Relaxed structures from a DFT study of the aqueous cleavage of the Si-H bond of Si(OSiH3)3-H (a cluster model of silicon's native oxide) by HF2⁻ with NH4⁺; 3 further explicit waters, its parts already together

They can include metastable forms and fragments. Learned potentials proposed many of the starting structures.

The reactants' complex (2 F, 21 H, 1 N, 6 O and 4 Si atoms, singlet), relaxed in B3LYP-D4 in a continuum of water:
34
pbc="F F F"
Si 0 1.9 1.952
O 0.337 0.294 1.669
Si -0.337 -1.181 1.86
O 0.49 -2.216 0.933
Si 0.486 -3.433 -0.183
O -1.891 -1.104 1.351
Si -3.459 -1.424 1.795
H -0.287 -1.593 3.268
F 0.879 2.639 -2.498
F -1.193 2.618 -1.487
N 1.016 -0.119 -2.316
O 2.726 0.046 -0.052
O 3.027 2.654 -0.916
O -1.679 -0.078 -1.396
H 0.314 2.211 3.366
H 0.857 2.697 1.053
H -1.433 2.155 1.69
H 1.233 -2.981 -1.378
H 1.149 -4.617 0.408
H -0.911 -3.761 -0.553
H -3.487 -1.843 3.215
H -4.25 -0.188 1.604
H -3.98 -2.504 0.929
H -0.235 2.651 -1.95
H 1.056 0.874 -2.621
H 0.044 -0.302 -1.985
H 1.683 -0.23 -1.52
H 1.261 -0.751 -3.084
H 2.021 0.074 0.62
H 2.897 0.993 -0.274
H 2.876 3.284 -0.196
H 2.222 2.721 -1.486
H -1.812 -0.385 -0.482
H -1.62 0.9 -1.337

The products' complex (2 F, 21 H, 1 N, 6 O and 4 Si atoms, singlet), relaxed in B3LYP-D4 in a continuum of water:
34
pbc="F F F"
Si 0.682 3.401 1.486
O 0.41 2.194 0.398
Si -0.5 0.809 0.4
O -2.059 0.788 -0.199
Si -3.517 1.139 0.508
O 0.139 -0.622 0.981
Si 0.282 -1.219 2.52
H 3.714 0.545 1.339
F 0.085 0.423 -1.168
F -1.11 1.194 1.99
N -0.014 -2.505 -1.238
O 2.708 0.299 -1.838
O -2.198 -1.043 -2.369
O 2.386 -2.279 -2.732
H -0.562 4.15 1.787
H 1.259 2.877 2.747
H 1.658 4.326 0.861
H -4.532 0.989 -0.562
H -3.547 2.53 1.016
H -3.831 0.192 1.604
H 1.047 -2.483 2.394
H 1.027 -0.283 3.393
H -1.043 -1.518 3.113
H 2.281 -2.243 -3.695
H 0.155 -1.927 -0.395
H 0.836 -2.479 -1.847
H -0.832 -2.096 -1.739
H 1.776 0.42 -1.557
H 3.217 0.34 -1.013
H -0.217 -3.471 -0.965
H -3.084 -1.432 -2.31
H -2.18 -0.347 -1.677
H 2.974 0.68 1.225
H 2.591 -1.349 -2.46

An intermediate (2 F, 21 H, 1 N, 6 O and 4 Si atoms, singlet), relaxed in B3LYP-D4 in a continuum of water:
34
pbc="F F F"
Si 1.678 -0.726 -1.635
O 0.851 -0.354 -0.265
Si -0.673 -0.653 0.33
O -0.862 -2.086 1.15
Si -0.485 -2.642 2.652
O -1.279 -1.288 -1.193
Si -1.802 -2.766 -1.667
H -1.721 0.38 0.364
F -0.093 0.147 1.901
F 2.026 2.621 -0.968
N 2.385 1.375 1.498
O -0.321 2.932 -1.079
O -1.606 1.067 -2.581
O -0.917 2.759 1.572
H 1.602 -2.178 -1.933
H 3.098 -0.37 -1.399
H 1.178 0.029 -2.808
H -1.274 -1.956 3.704
H -0.823 -4.087 2.67
H 0.961 -2.488 2.943
H -0.773 -3.819 -1.474
H -2.124 -2.687 -3.115
H -3.031 -3.178 -0.939
H 0.967 2.742 -1.051
H 3.163 0.709 1.451
H 2.567 2.052 2.247
H 1.502 0.859 1.685
H 2.298 1.868 0.585
H -0.799 2.23 -1.6
H -0.621 2.864 -0.134
H -1.561 0.173 -2.161
H -2.551 1.277 -2.621
H -0.643 1.849 1.816
H -0.314 3.344 2.056
